Relaxed structures from a DFT study of interstitial H near the interface of nitrided SiO2 on 4H-SiC(11-20)

They can include metastable forms and reference structures, such as a clean host or a free molecule. Learned potentials proposed many of the starting structures, and made any amorphous part.

A periodic cell (C68H5N12O60Si107, charge -1), relaxed in r2SCAN:
252
Lattice="10.6618 0 0 0 10.0772 0 0.2082 1.0451 27.3764" pbc="T T T"
Si 2.632 0.194 0.635
C 2.718 2.155 0.614
Si 8.006 0.406 0.723
Si 0.955 2.898 0.658
Si 9.962 5.421 0.665
Si 6.201 7.825 0.73
Si 1.006 7.877 0.71
C 6.293 9.698 0.722
Si 6.266 2.861 0.79
Si 4.585 5.295 0.778
N 7.856 2.159 0.917
N 6.214 4.613 0.908
N 0.876 4.662 0.859
N 4.642 7.041 0.937
N 10.049 7.163 0.885
N 0.999 9.642 0.886
C 8.94 4.688 2.122
Si 0.076 0.256 2.184
Si 5.369 0.275 2.217
C 0.04 2.148 2.155
Si 3.582 2.766 2.221
Si 8.915 2.795 2.178
C 3.585 4.661 2.235
Si 1.823 5.301 2.201
Si 7.17 5.3 2.198
C 1.879 7.176 2.229
C 7.223 7.187 2.166
Si 3.646 7.771 2.212
Si 9.007 7.815 2.164
C 3.618 9.678 2.176
C 8.963 9.718 2.16
C 5.349 2.161 2.263
Si 2.723 0.233 3.732
Si 8.072 0.262 3.735
Si 0.921 2.77 3.733
Si 9.827 5.3 3.723
Si 6.308 7.813 3.739
C 6.292 9.705 3.746
C 2.696 2.135 3.752
C 8.067 2.167 3.761
Si 6.274 2.782 3.771
C 0.939 4.663 3.756
C 6.289 4.676 3.769
Si 4.498 5.294 3.766
C 4.526 7.192 3.781
C 9.839 7.2 3.752
Si 0.966 7.811 3.751
C 0.94 9.704 3.763
Si 0.065 0.253 5.294
Si 5.398 0.252 5.283
C 0.053 2.149 5.293
C 5.385 2.148 5.304
Si 3.603 2.766 5.287
Si 8.943 2.776 5.294
C 3.609 4.656 5.303
C 8.944 4.666 5.281
Si 1.831 5.289 5.288
Si 7.169 5.297 5.295
C 1.847 7.186 5.299
C 7.183 7.191 5.29
Si 3.627 7.811 5.298
Si 8.957 7.814 5.285
C 3.618 9.7 5.291
C 8.949 9.703 5.288
C 2.72 2.146 6.838
C 8.053 2.15 6.841
Si 0.944 2.77 6.827
Si 6.274 2.773 6.832
C 0.947 4.659 6.835
C 6.279 4.662 6.839
Si 4.501 5.29 6.833
Si 9.835 5.293 6.82
C 4.51 7.185 6.843
C 9.842 7.187 6.83
Si 0.957 7.809 6.827
Si 6.287 7.811 6.821
C 0.952 9.698 6.844
C 6.283 9.699 6.828
Si 2.727 10.329 6.829
Si 8.06 10.332 6.824
C 5.386 2.147 8.37
C 10.719 2.144 8.373
Si 3.609 2.769 8.375
Si 8.942 2.768 8.376
C 3.612 4.658 8.375
C 8.944 4.658 8.368
Si 1.835 5.288 8.367
Si 7.17 5.292 8.368
C 1.845 7.183 8.367
C 7.177 7.185 8.36
Si 3.621 7.809 8.374
Si 8.954 7.808 8.362
C 3.616 9.699 8.377
C 8.95 9.697 8.371
Si 0.064 10.327 8.381
Si 5.393 10.33 8.359
C 2.717 2.143 9.927
C 8.049 2.144 9.922
Si 0.937 2.762 9.914
Si 6.271 2.771 9.901
C 0.944 4.651 9.909
C 6.279 4.66 9.91
Si 4.504 5.289 9.906
Si 9.829 5.283 9.907
C 4.516 7.186 9.916
C 9.846 7.179 9.9
Si 0.962 7.802 9.9
Si 6.294 7.809 9.894
C 0.953 9.692 9.936
C 6.285 9.697 9.893
Si 2.729 10.324 9.921
Si 8.063 10.326 9.908
C 5.388 2.154 11.436
C 3.625 4.663 11.447
Si 1.839 5.273 11.439
Si 7.157 5.292 11.448
C 1.856 7.181 11.427
C 7.185 7.188 11.428
Si 8.972 7.805 11.435
Si 5.405 10.329 11.423
C 10.71 2.135 11.455
Si 3.598 2.77 11.467
Si 8.925 2.752 11.473
C 8.93 4.647 11.458
Si 3.637 7.805 11.457
C 3.618 9.702 11.469
C 8.947 9.697 11.454
Si 10.725 10.314 11.486
Si 0.896 2.725 13.023
Si 6.255 2.774 12.993
C 0.937 4.629 12.988
C 6.272 4.665 13.029
Si 4.487 5.293 13.007
Si 9.85 5.287 12.969
C 4.56 7.176 13.023
C 9.894 7.175 12.969
Si 1.002 7.792 12.983
Si 6.326 7.8 12.985
C 6.3 9.696 12.962
Si 2.713 10.34 13.018
Si 8.077 10.302 13.022
C 2.672 2.148 13.051
C 8.025 2.13 13.054
C 0.958 9.681 13.09
N 10.581 2.006 14.339
N 5.229 2.144 14.271
N 3.497 4.628 14.324
N 2.02 7.108 14.25
N 7.328 7.139 14.289
Si 1.887 5.373 14.423
Si 8.942 7.818 14.45
N 9.017 9.581 14.361
Si 5.354 10.457 14.383
Si 8.997 2.767 14.55
Si 3.646 2.875 14.482
Si 7.245 5.378 14.48
Si 3.598 7.821 14.487
C 3.657 9.687 14.495
C 9.004 4.67 14.557
Si 10.607 10.329 14.579
H 3.149 10.04 15.403
O 6.36 10.109 15.586
O 0.924 5.156 15.742
H 8.417 2.273 15.818
O 6.469 4.913 15.822
O 9.649 7.109 15.76
Si 9.983 5.498 15.933
O 4.201 7.3 15.902
O 3.134 2.518 16.004
O 0.454 9.888 16.091
O 4.158 4.659 17.139
Si 5.742 5.022 17.246
Si 6.403 9.995 17.169
Si 3.331 3.302 17.431
O 9.538 5.045 17.421
Si 4.643 7.57 17.432
O 5.143 9.095 17.616
O 7.782 9.312 17.587
Si 0.544 9.953 17.73
O 6.416 1.392 17.776
O 5.845 6.541 17.776
O 0.409 1.425 18.134
O 1.903 3.558 18.11
O 6.403 3.968 18.267
O 1.962 9.402 18.277
O 3.418 7.3 18.444
O 4.219 2.469 18.508
O 10.083 9.128 18.571
Si 5.825 2.53 18.731
Si 0.949 2.634 19.046
Si 9.874 4.998 19.005
Si 8.529 9.255 19.015
O 0.441 6.011 19.325
Si 2.756 8.468 19.35
O 10.311 3.506 19.446
O 7.897 7.985 19.78
O 8.622 5.466 19.926
O 8.253 10.556 19.947
O 3.972 9.256 20.047
O 6.288 2.277 20.236
O 1.798 2.126 20.31
O 1.801 7.86 20.506
Si 0.667 6.748 20.76
Si 8.441 6.848 20.782
Si 7.19 1.153 20.984
O 9.912 7.392 21.224
Si 4.556 9.702 21.494
O 6.145 10.085 21.472
O 3.743 0.977 21.799
Si 2.339 1.753 21.785
O 1.015 5.655 21.905
O 7.476 6.638 22.043
O 8.042 1.921 22.125
O 1.173 0.871 22.476
O 4.286 8.47 22.488
O 2.636 3.078 22.67
O 9.685 4.042 22.669
O 7 4.208 22.844
Si 8.294 3.249 23.033
Si 10.835 5.098 23.184
Si 6.823 5.766 23.267
O 5.279 6.211 23.491
Si 4.822 7.759 23.852
O 10.156 6.318 23.965
O 6.261 8.446 24.128
Si 0.902 10.759 24.074
Si 2.276 3.296 24.236
O 1.193 4.485 24.261
O 9.974 10.797 24.296
O 8.425 2.799 24.588
H 3.799 10.14 24.576
O 7.672 5.922 24.652
O 1.546 9.437 24.653
O 1.556 1.978 24.822
O 8.807 8.234 24.971
O 7.456 10.491 25.003
O 3.551 3.667 25.141
Si 9.064 6.644 25.092
O 3.796 7.891 25.077
Si 8.775 1.328 25.162
Si 7.35 8.899 25.19
Si 2.967 9.317 25.551
Si 4.032 3.968 26.648
O 9.522 6.153 26.572
O 9.109 1.298 26.742
O 6.939 8.386 26.662
O 3.421 10.57 26.708
H 0.42 3.62 26.803
O 2.076 8.49 26.816
O 5.593 3.461 26.851
O 4.119 5.595 26.865
H 5.946 11.075 27.212

A periodic cell (C68H5N12O60Si107, charge -1), relaxed in r2SCAN:
252
Lattice="10.6618 0 0 0 10.0772 0 0.2082 1.0451 27.3764" pbc="T T T"
H 2.819 5.83 0.524
Si 2.629 0.176 0.614
C 2.732 2.119 0.566
Si 0.946 2.866 0.63
Si 8.012 0.418 0.736
Si 4.314 5.35 0.71
Si 9.934 5.379 0.689
Si 6.214 7.822 0.735
C 6.317 9.692 0.712
Si 6.259 2.893 0.782
N 0.834 4.612 0.828
Si 0.913 7.863 0.77
N 7.856 2.165 0.912
N 6.146 4.626 0.88
N 4.649 7.109 0.922
N 9.997 7.136 0.908
N 0.994 9.624 0.861
C 0.041 2.131 2.139
C 8.911 4.675 2.121
Si 1.91 5.31 2.059
C 3.621 9.679 2.141
Si 0.071 0.25 2.184
Si 5.384 0.271 2.201
Si 3.601 2.734 2.22
Si 8.911 2.789 2.174
Si 7.116 5.277 2.158
C 1.875 7.19 2.212
C 7.211 7.17 2.169
Si 3.656 7.782 2.202
Si 8.975 7.797 2.191
C 8.961 9.705 2.163
C 5.362 2.142 2.253
C 3.616 4.579 2.287
Si 2.717 0.226 3.717
Si 8.069 0.254 3.735
C 2.692 2.112 3.74
Si 0.927 2.782 3.708
C 0.95 4.669 3.699
Si 9.835 5.286 3.706
Si 0.961 7.798 3.748
Si 6.297 7.794 3.732
C 0.938 9.691 3.75
C 6.289 9.69 3.736
C 8.067 2.155 3.756
Si 6.274 2.775 3.76
C 6.292 4.664 3.767
Si 4.504 5.259 3.762
C 4.517 7.171 3.77
C 9.835 7.19 3.756
Si 1.826 5.275 5.248
Si 5.396 0.243 5.269
Si 0.064 0.251 5.279
C 0.056 2.145 5.274
C 5.384 2.138 5.294
Si 3.601 2.757 5.272
Si 8.946 2.77 5.283
C 3.606 4.645 5.303
C 8.948 4.658 5.271
Si 7.173 5.286 5.28
C 1.845 7.175 5.287
C 7.179 7.181 5.283
Si 3.624 7.795 5.284
Si 8.953 7.804 5.282
C 3.617 9.686 5.271
C 8.949 9.694 5.283
C 2.72 2.136 6.826
C 8.052 2.143 6.831
Si 0.944 2.765 6.808
Si 6.274 2.767 6.819
C 0.948 4.652 6.815
C 6.279 4.655 6.829
Si 4.498 5.279 6.822
Si 9.837 5.284 6.806
C 4.508 7.176 6.834
C 9.841 7.179 6.825
Si 0.956 7.8 6.813
Si 6.284 7.802 6.81
C 0.951 9.69 6.83
C 6.281 9.691 6.817
Si 2.726 10.32 6.811
Si 8.058 10.325 6.814
Si 1.835 5.281 8.347
Si 5.392 10.324 8.346
C 5.385 2.141 8.36
C 10.719 2.138 8.36
Si 3.608 2.763 8.361
Si 8.942 2.763 8.362
C 3.611 4.652 8.368
C 8.945 4.652 8.358
Si 7.169 5.285 8.354
C 1.844 7.177 8.355
C 7.176 7.179 8.351
Si 3.62 7.802 8.36
Si 8.952 7.801 8.351
C 3.615 9.692 8.363
C 8.949 9.691 8.362
Si 0.064 10.322 8.366
C 2.717 2.139 9.916
C 8.049 2.14 9.912
Si 0.937 2.758 9.898
Si 6.271 2.767 9.888
C 0.944 4.647 9.895
C 6.279 4.656 9.9
Si 4.503 5.284 9.894
Si 9.829 5.278 9.893
C 4.516 7.182 9.906
C 9.845 7.174 9.891
Si 0.962 7.798 9.886
Si 6.293 7.804 9.881
C 0.953 9.688 9.924
C 6.284 9.692 9.883
Si 2.729 10.32 9.905
Si 8.062 10.322 9.895
C 10.71 2.133 11.443
C 5.388 2.152 11.426
C 8.93 4.644 11.447
C 3.625 4.66 11.438
Si 1.838 5.27 11.423
Si 7.157 5.289 11.434
C 1.855 7.178 11.416
C 7.184 7.186 11.418
Si 3.637 7.803 11.444
Si 8.972 7.803 11.421
C 8.947 9.695 11.443
Si 5.405 10.327 11.41
Si 8.926 2.75 11.458
Si 3.598 2.768 11.452
C 3.617 9.7 11.458
Si 10.724 10.312 11.471
C 2.672 2.147 13.041
C 8.025 2.129 13.043
Si 0.896 2.724 13.008
Si 6.256 2.774 12.978
C 0.937 4.628 12.976
C 6.272 4.664 13.019
Si 4.486 5.293 12.995
Si 9.85 5.286 12.955
C 4.56 7.175 13.016
C 9.895 7.173 12.959
Si 1.002 7.791 12.969
Si 6.326 7.801 12.972
C 6.3 9.696 12.954
Si 2.712 10.339 13.003
Si 8.077 10.301 13.008
C 0.958 9.68 13.079
N 2.019 7.109 14.241
N 10.582 2.007 14.328
N 5.231 2.146 14.261
N 3.498 4.629 14.315
N 7.329 7.142 14.278
Si 1.887 5.373 14.408
Si 8.943 7.82 14.435
N 9.016 9.582 14.351
Si 5.354 10.459 14.369
Si 8.997 2.768 14.536
Si 3.648 2.876 14.466
C 9.003 4.671 14.547
Si 7.246 5.383 14.464
Si 3.596 7.824 14.476
C 3.657 9.689 14.483
Si 10.606 10.331 14.562
H 3.147 10.045 15.389
O 6.353 10.119 15.585
O 0.924 5.158 15.73
O 9.648 7.114 15.75
H 8.419 2.276 15.806
O 6.468 4.937 15.813
Si 9.983 5.503 15.915
O 4.188 7.32 15.906
O 3.148 2.522 15.997
O 0.449 9.894 16.082
O 4.156 4.683 17.13
Si 5.739 5.051 17.231
Si 6.397 10.016 17.165
Si 3.336 3.321 17.412
O 9.543 5.061 17.412
Si 4.635 7.597 17.43
O 5.138 9.12 17.625
O 7.776 9.335 17.591
Si 0.533 9.978 17.715
O 6.414 1.412 17.779
O 5.835 6.565 17.776
O 0.379 1.453 18.109
O 1.9 3.579 18.078
O 6.406 3.999 18.253
O 1.959 9.454 18.277
O 4.22 2.503 18.508
O 3.414 7.342 18.456
O 10.082 9.151 18.574
Si 5.828 2.564 18.72
Si 0.942 2.661 19.007
Si 9.876 5.028 18.993
Si 8.526 9.28 19.015
O 0.435 6.051 19.319
Si 2.747 8.516 19.345
O 10.324 3.541 19.445
O 7.889 8.016 19.79
O 8.62 5.49 19.915
O 8.255 10.583 19.948
O 3.959 9.3 20.067
O 6.302 2.327 20.228
O 1.815 2.136 20.255
O 1.782 7.92 20.5
Si 0.659 6.794 20.749
Si 8.43 6.865 20.778
Si 7.205 1.206 20.976
O 9.897 7.41 21.232
Si 4.556 9.766 21.494
O 6.139 10.155 21.475
Si 2.324 1.814 21.742
O 3.717 1.016 21.844
O 1.043 5.721 21.899
O 7.454 6.634 22.031
O 8.073 1.969 22.111
O 1.129 0.964 22.44
O 4.303 8.566 22.542
O 2.619 3.149 22.609
O 9.73 4.097 22.664
O 7.034 4.223 22.919
Si 8.354 3.277 23.042
Si 0.216 5.157 23.184
Si 6.839 5.794 23.295
O 5.298 6.294 23.549
Si 4.92 7.866 23.865
O 10.182 6.356 23.979
Si 0.989 10.837 24.044
O 6.367 8.523 24.085
Si 2.326 3.368 24.192
O 1.286 4.591 24.247
O 10.108 10.68 24.424
O 1.948 9.624 24.463
O 8.596 2.777 24.566
O 7.692 5.976 24.661
O 1.555 2.08 24.786
O 8.874 8.258 25.011
O 7.546 10.523 25
O 3.648 3.581 25.067
Si 9.093 6.662 25.119
O 3.969 8.206 25.141
Si 8.887 1.319 25.198
Si 7.424 8.934 25.211
Si 2.821 9.193 25.76
Si 4.096 3.898 26.599
O 9.517 6.133 26.578
O 6.943 8.407 26.644
O 3.371 10.499 26.611
O 4.222 5.502 26.71
O 1.77 8.441 26.725
O 9.163 1.309 26.779
O 5.635 3.363 26.846
H 0.414 3.561 26.778
H 5.981 11.082 27.201

A periodic cell (C68H5N12O60Si107, charge -1), relaxed in r2SCAN:
252
Lattice="10.6618 0 0 0 10.0772 0 0.2082 1.0451 27.3764" pbc="T T T"
Si 1.108 3.04 0.218
Si 2.638 0.175 0.609
C 2.778 2.089 0.551
Si 8.014 0.408 0.739
Si 9.941 5.404 0.697
Si 6.198 7.819 0.716
C 6.3 9.691 0.706
Si 6.278 2.853 0.781
Si 4.593 5.279 0.776
Si 0.926 7.854 0.779
N 7.861 2.152 0.916
N 6.219 4.609 0.908
N 0.847 4.702 0.872
N 4.626 7.036 0.905
N 9.993 7.16 0.9
N 1.008 9.611 0.857
C 8.927 4.676 2.131
C 3.621 9.65 2.138
Si 0.077 0.293 2.167
Si 5.371 0.267 2.202
C 0.041 2.138 2.161
C 5.347 2.15 2.246
Si 3.57 2.731 2.184
Si 8.96 2.772 2.17
C 3.573 4.636 2.211
Si 1.802 5.27 2.202
Si 7.166 5.285 2.206
C 1.871 7.157 2.225
C 7.201 7.176 2.159
Si 3.642 7.751 2.208
Si 8.975 7.816 2.184
C 8.962 9.708 2.161
Si 2.714 0.221 3.708
Si 8.071 0.262 3.729
C 2.692 2.118 3.727
Si 0.901 2.745 3.684
Si 9.823 5.285 3.721
Si 6.294 7.802 3.731
C 0.939 9.688 3.743
C 6.286 9.694 3.733
C 8.055 2.16 3.754
Si 6.271 2.768 3.759
C 0.933 4.647 3.758
C 6.277 4.663 3.765
Si 4.486 5.269 3.754
C 4.514 7.171 3.768
C 9.829 7.189 3.753
Si 0.956 7.803 3.752
Si 5.391 0.243 5.268
Si 0.062 0.251 5.274
C 0.053 2.141 5.288
C 5.375 2.137 5.292
Si 3.592 2.75 5.264
Si 8.941 2.762 5.281
C 3.599 4.641 5.292
C 8.936 4.655 5.276
Si 1.82 5.272 5.28
Si 7.162 5.285 5.286
C 1.839 7.171 5.293
C 7.173 7.18 5.279
Si 3.616 7.797 5.286
Si 8.949 7.806 5.28
C 3.613 9.686 5.269
C 8.945 9.694 5.28
C 2.713 2.135 6.824
C 8.045 2.14 6.832
Si 0.935 2.758 6.813
Si 6.268 2.762 6.818
C 0.939 4.648 6.83
C 6.271 4.652 6.83
Si 4.493 5.277 6.819
Si 9.828 5.282 6.811
C 4.502 7.174 6.83
C 9.834 7.177 6.824
Si 0.949 7.8 6.817
Si 6.278 7.802 6.809
C 0.945 9.688 6.83
C 6.276 9.69 6.815
Si 2.72 10.319 6.809
Si 8.055 10.324 6.812
C 7.17 7.176 8.349
Si 5.386 10.322 8.344
C 5.378 2.139 8.358
C 10.712 2.135 8.366
Si 3.601 2.76 8.358
Si 8.935 2.759 8.363
C 3.604 4.649 8.363
C 8.936 4.649 8.36
Si 1.827 5.279 8.355
Si 7.162 5.283 8.355
C 1.838 7.175 8.357
Si 3.613 7.8 8.359
Si 8.946 7.8 8.35
C 3.609 9.69 8.361
C 8.943 9.689 8.36
Si 10.719 10.319 8.366
C 2.71 2.136 9.914
C 8.041 2.137 9.912
Si 0.93 2.754 9.9
Si 6.264 2.764 9.886
C 0.937 4.644 9.899
C 6.271 4.653 9.899
Si 4.496 5.281 9.891
Si 9.822 5.275 9.894
C 4.509 7.179 9.903
C 9.838 7.172 9.89
Si 0.955 7.796 9.887
Si 6.286 7.802 9.879
C 0.946 9.685 9.924
C 6.278 9.69 9.881
Si 2.722 10.317 9.903
Si 8.056 10.32 9.894
C 5.38 2.148 11.424
C 10.703 2.13 11.444
C 8.922 4.641 11.445
C 3.617 4.657 11.435
Si 1.831 5.268 11.425
Si 7.149 5.286 11.432
C 1.849 7.175 11.416
C 7.178 7.183 11.415
Si 3.63 7.8 11.441
Si 8.965 7.8 11.42
C 8.94 9.692 11.442
Si 5.398 10.323 11.407
Si 8.918 2.746 11.458
Si 3.591 2.765 11.451
C 3.61 9.697 11.456
Si 10.717 10.309 11.472
C 6.292 9.692 12.95
C 2.664 2.143 13.038
C 8.017 2.126 13.041
Si 0.888 2.721 13.008
Si 6.248 2.771 12.977
C 0.929 4.626 12.976
C 6.263 4.661 13.016
Si 4.479 5.289 12.992
Si 9.842 5.283 12.952
C 4.553 7.171 13.009
C 9.888 7.17 12.957
Si 0.995 7.788 12.97
Si 6.319 7.797 12.969
Si 2.705 10.336 13.002
Si 8.07 10.298 13.006
C 0.95 9.677 13.08
N 2.013 7.106 14.241
N 10.573 2.006 14.327
N 5.222 2.142 14.258
N 3.49 4.625 14.312
N 7.321 7.139 14.275
N 9.009 9.579 14.35
Si 1.879 5.37 14.408
Si 8.935 7.816 14.433
Si 5.347 10.455 14.366
Si 8.988 2.765 14.534
Si 3.639 2.872 14.464
C 8.994 4.668 14.539
Si 7.238 5.379 14.461
Si 3.591 7.818 14.469
C 3.651 9.684 14.481
Si 10.598 10.33 14.562
H 3.14 10.037 15.387
O 6.351 10.116 15.576
O 0.913 5.154 15.729
O 9.639 7.108 15.748
H 8.41 2.275 15.805
O 6.465 4.929 15.811
Si 9.972 5.496 15.908
O 4.199 7.307 15.889
O 3.138 2.516 15.993
O 0.441 9.903 16.084
O 4.152 4.671 17.124
Si 5.735 5.038 17.229
Si 6.396 10.008 17.156
Si 3.329 3.312 17.41
O 9.515 5.038 17.394
Si 4.633 7.585 17.416
O 5.139 9.106 17.611
O 7.78 9.334 17.577
Si 0.53 9.983 17.717
O 6.406 1.401 17.774
O 5.828 6.553 17.776
O 0.372 1.454 18.128
O 1.897 3.576 18.079
O 6.4 3.986 18.252
O 1.963 9.465 18.267
O 3.395 7.332 18.422
O 4.213 2.491 18.504
O 10.082 9.144 18.569
Si 5.821 2.551 18.717
Si 0.939 2.666 19.018
Si 9.857 5.03 18.974
Si 8.525 9.276 19.005
O 0.401 6.082 19.264
Si 2.745 8.507 19.323
O 10.325 3.557 19.446
O 7.868 8.017 19.776
O 8.604 5.493 19.899
O 8.264 10.583 19.935
O 3.975 9.255 20.047
O 6.293 2.309 20.224
O 1.809 2.151 20.272
O 1.769 7.922 20.474
Si 0.632 6.808 20.701
Si 8.412 6.867 20.763
Si 7.204 1.189 20.965
O 9.879 7.427 21.204
O 6.154 10.118 21.449
Si 4.57 9.739 21.468
Si 2.369 1.825 21.744
O 3.745 0.997 21.793
O 1 5.707 21.826
O 7.451 6.624 22.026
O 8.051 1.951 22.114
O 1.189 0.987 22.479
O 4.31 8.557 22.534
O 2.731 3.145 22.6
O 9.68 4.097 22.612
O 7.005 4.213 22.919
Si 8.327 3.269 23.032
Si 0.185 5.139 23.115
Si 6.839 5.786 23.294
O 5.304 6.293 23.557
Si 4.938 7.868 23.856
O 10.185 6.331 23.956
O 1.268 4.539 24.118
O 6.39 8.52 24.065
Si 1.055 10.872 24.084
Si 2.397 3.406 24.173
O 1.934 9.605 24.522
O 10.167 10.75 24.451
O 8.586 2.788 24.56
O 7.702 5.969 24.657
O 1.701 2.088 24.809
O 3.731 3.711 25.017
O 8.894 8.245 25.012
O 7.583 10.514 24.969
Si 9.112 6.646 25.109
O 3.999 8.21 25.136
Si 8.904 1.336 25.196
Si 7.446 8.931 25.192
Si 2.852 9.172 25.785
H 1.894 4.66 26.319
Si 4.056 3.984 26.592
O 9.539 6.137 26.579
O 6.932 8.411 26.625
O 3.406 10.478 26.625
O 9.15 1.296 26.78
O 5.632 3.488 26.816
O 4.157 5.618 26.827
O 1.869 8.376 26.791
H 10.846 3.408 26.922
H 5.967 11.088 27.195
